Relaxed surfaces of NaY11C6 (Cm)

Miller indices refer to the conventional cell with roughly a = 6.3 Å, b = 10.9 Å, c = 12.4 Å, beta = 99.7°. A slab's termination, or an adsorbate's site, needn't be the most stable one. Unless it was free, the lattice is the bulk crystal's, which may come from another functional.

A (11-2) slab (18 C, 3 Na and 33 Y atoms, net moment 6.4 μB), relaxed in r2SCAN with the first 30 atoms held:
54
Lattice="6.294 0 0 1.0512 15.2785 0 0 0 30.8408" pbc="T T F"
Na 2.095 5.521 12.034
C 2.1 11.44 12.166
Y 1.081 2.258 12.257
Y 1.047 13.597 12.827
Y 6.302 10.364 12.948
C 6.121 4.267 12.959
Y 5.251 6.445 13.611
C 5.245 12.509 13.64
Y 4.126 3.303 13.671
Y 4.197 14.685 14.29
Y 3.147 11.454 14.423
C 3.229 5.435 14.539
Y 1.083 4.342 15.084
Y 2.089 7.52 15.066
C 2.1 13.6 15.089
Y 6.298 0.481 15.754
C 6.377 6.328 15.769
Y 6.292 12.533 15.883
Na 5.241 8.761 16.418
C 5.247 14.68 16.55
Y 4.227 5.497 16.641
Y 3.143 1.558 17.211
C 2.974 7.507 17.343
Y 3.155 13.604 17.332
C 1.046 0.47 18.024
Y 2.103 9.685 17.995
Y 0.978 6.542 18.055
Y 6.292 2.646 18.674
Y 6.294 14.693 18.807
C 6.375 8.674 18.923
Na 4.852 2.068 7.627
C 2.864 1.165 8.83
Y 2.051 3.186 9.226
Y 1.028 0.083 9.371
Y 0.917 11.422 10.021
C 6.335 2.174 10.127
Y 4.2 1.06 10.691
Y 5.185 4.234 10.697
C 5.263 10.683 10.926
Y 3.395 9.424 11.333
C 3.216 3.148 11.39
Y 4.178 12.645 11.402
C 4.19 1.517 19.444
Y 4.259 7.523 19.431
Y 5.078 10.693 19.531
Y 3.147 3.738 20.013
C 3.209 9.447 20.009
Y 2.125 0.518 20.267
Y 1.275 8.663 20.94
C 1.088 2.701 21.035
Y 5.263 1.509 21.66
Y 6.153 4.714 21.678
C 4.247 3.5 22.036
Y 2.338 2.885 23.051

A (20-1) slab (24 C, 4 Na and 44 Y atoms, net moment 7.1 μB), relaxed in r2SCAN with the first 30 atoms held:
72
Lattice="10.9012 0 0 5.4506 12.3319 0 0 0 28.6001" pbc="T T F"
C 5.451 11.893 11.791
C 8.937 11.859 12.047
C 12.865 11.859 12.047
Y 3.639 4.223 12.354
Y 7.263 4.223 12.354
Y 10.901 4.218 12.357
Y 5.451 0.651 13.035
Y 1.758 0.637 13.142
Y 9.143 0.637 13.142
C 5.451 5.488 13.52
C 9.085 5.472 13.514
C 12.718 5.472 13.514
Na 5.451 10.136 13.922
Y 9.093 10.33 13.934
Y 12.71 10.33 13.934
Y 3.635 6.708 14.678
Y 7.266 6.708 14.678
Y 10.901 6.71 14.66
C 10.901 11.627 14.927
C 7.415 11.593 15.183
C 14.388 11.593 15.183
Y 1.812 3.957 15.49
Y 5.451 3.952 15.493
Y 9.089 3.957 15.49
Y 10.901 0.384 16.171
Y 3.692 0.371 16.278
Y 7.209 0.371 16.278
C 3.634 5.206 16.65
C 7.267 5.206 16.65
C 10.901 5.222 16.656
Y 9.154 11.026 7.688
Y 12.648 11.026 7.688
Na 5.451 10.464 7.83
C 10.901 12.029 8.749
C 7.466 11.847 8.966
C 14.336 11.847 8.966
Y 5.451 4.484 9.328
Y 9.077 4.571 9.296
Y 12.726 4.571 9.296
Y 10.901 0.725 9.669
Y 3.655 0.889 9.991
Y 7.246 0.889 9.991
C 3.633 5.565 10.425
C 7.268 5.565 10.425
C 10.901 5.572 10.434
Na 10.901 10.417 10.807
Y 7.284 10.542 10.899
Y 14.519 10.542 10.899
Y 5.451 6.948 11.475
Y 9.083 6.951 11.511
Y 12.719 6.951 11.511
Na 10.901 9.794 16.939
Y 7.305 10.083 17.187
Y 14.498 10.083 17.187
Y 5.451 6.533 17.702
Y 9.078 6.526 17.717
Y 12.725 6.526 17.717
C 5.451 11.459 18.156
C 8.91 11.504 18.295
C 12.892 11.504 18.295
Y 3.63 3.774 18.648
Y 7.271 3.774 18.648
Y 10.901 3.756 18.635
Y 1.737 0.188 19.347
Y 9.165 0.188 19.347
Y 10.901 11.799 19.389
C 5.451 5.2 19.698
C 9.065 5.2 19.715
C 12.737 5.2 19.715
Y 3.643 6.274 20.721
Y 7.259 6.274 20.721
Y 10.901 6.178 20.774

A (021) slab (18 C, 3 Na and 33 Y atoms, net moment 6.1 μB), relaxed in r2SCAN with the first 24 atoms held:
54
Lattice="6.2945 0 0 -1.0432 13.4423 0 0 0 30.5479" pbc="T T F"
Y 3.146 9.518 12.05
C -0.169 4.493 12.296
Y 2.104 12.7 12.632
Na 2.103 3.058 12.933
C 4.196 11.484 13.171
Y 1.086 6.291 13.422
Y -0.001 10.259 13.719
C 3.237 5.278 14.096
Y 5.233 13.436 14.292
Y 5.247 3.968 14.507
C 1.053 12.235 14.825
Y 4.234 7.075 15.19
Y 3.149 10.988 15.378
C 0.09 5.896 15.488
Y 3.147 0.73 15.952
Y 2.1 4.712 16.184
C 4.196 12.957 16.492
Y 0.979 7.792 16.796
Y -0.001 11.728 17.032
C 2.979 6.703 17.279
Y 0 1.468 17.615
Na 5.251 5.268 17.915
C 2.092 0.251 18.153
Y 4.234 8.501 18.405
Y -0.792 10.376 7.731
Y 4.467 4.047 8.447
Y 3.017 8.231 8.635
C 1.1 9.491 8.554
C 0.051 3.113 9.295
Y 1.918 1.81 9.446
Y 2.129 11.34 9.413
C 4.241 10.037 9.712
Y 1.113 4.879 10.228
C 3.229 3.631 10.322
Y 0.013 8.771 10.463
Y 5.276 11.971 10.994
Y 5.216 2.448 11.202
C 1.068 10.775 11.57
Y 4.14 5.573 11.78
Y 3.141 12.481 18.707
C 0.071 7.487 19.027
Y 3.163 2.227 19.217
Y 2.031 6.207 19.482
C 5.273 1.061 19.926
Y 1.064 9.306 20.215
Y -0.003 13.129 20.322
C 3.205 8.107 20.514
Y 0.279 2.825 21.043
Y 5.208 6.878 21.118
C 2.142 1.512 21.157
Y 4.193 9.937 21.726
Y 4.069 0.604 21.925
C -0.264 8.766 22.003
Na 1.706 7.57 22.932
